K3NbO2Se2 (Fmm2)

This crystal was derived from K3NbO2S2 (Fmm2; itself a constructed crystal) by replacing S by Se.

We optimised the atoms and lattice with plane-wave HSE06 in VASP, keeping the symmetry. We then ran SCAN (VASP) on the result. For comparison we relaxed it with r2SCAN (VASP) and rMS-RPBEl (VASP).

Computing times, on virtual CPUs of a shared Intel Xeon server
Method | k-points | One run
HSE06 (VASP) | 2×2×2 | 8.1 min on 2 CPUs
r2SCAN (VASP) | 5×5×5 | 3.8 min on 2 CPUs
SCAN (VASP) | 5×5×5 | 9.1 min on 1 CPU
rMS-RPBEl (VASP) | 5×5×5 | 3.2 min on 4 CPUs
DSH (VASP) | 3×3×3 | 7.3 min on 12 CPUs
One run is the wall time to compute the 8-atom cell from scratch, at fixed geometry with those k-points, plus any analysis of its bands, orbitals and charges, which differs between methods. One run of DSH (VASP) leaves out the run for its permittivity. Semilocal runs correct the energies, forces and stresses of HSE06 (VASP) for a coarse k-mesh, and a single run's time leaves them out.

A machine-learned potential finds that this structure, once disturbed, distorts and gains at least 13 meV per atom. rMS-RPBEl is a regularised meta-GGA “made simple”, meant for molecules on metals. rMS-RPBEl typically makes a semiconductor's gap 0.8 eV too narrow. The HSE06 k-mesh is coarse, which can put its gap about 0.1 eV off.

The crystal is orthorhombic (Fmm2). Its primitive cell in extended XYZ format, in Å:
8
Lattice="0 5.3224 4.7861 4.7814 0 4.7861 4.7814 5.3224 0" pbc="T T T"
O 6.19 5.322 7.165
O 3.373 5.322 7.165
Se 4.781 3.196 4.82
Se 4.781 7.448 4.82
K 4.781 5.322 9.537
K 2.391 2.661 2.529
K 7.172 7.984 7.315
Nb 4.781 5.322 6.078

At 0 K, PBEsol in the program VASP finds no imaginary vibration at the zone centre.

Property | HSE06 | r2SCAN | SCAN | rMS-RPBEl
Band gap (eV) | 3.78 | 3.20 | 3.20 | 3.27
Formation energy (eV/atom) | −1.812 | −1.908 | n/a | −1.686
Volume per atom (Å³) | 30.45 | 29.66 | n/a | 33.24
Bulk modulus (GPa) | 15 | 15 | n/a | n/a
Harmonic-mean electron mass (m_e) | n/a | 1.212 | 1.050 | n/a
Harmonic-mean hole mass (m_e) | n/a | 1.70 | 1.86 | 2.36
Shear modulus (GPa) | 8 | 9 | n/a | n/a

In HSE06 the gap is indirect; the valence edge is mainly Se p. The hybrid DSH in the program VASP disagrees on the band gap, giving 5.20 eV. The machine-learned potential MACE-MPA-0+D3(BJ) has no result, as it relaxes the crystal to another structure.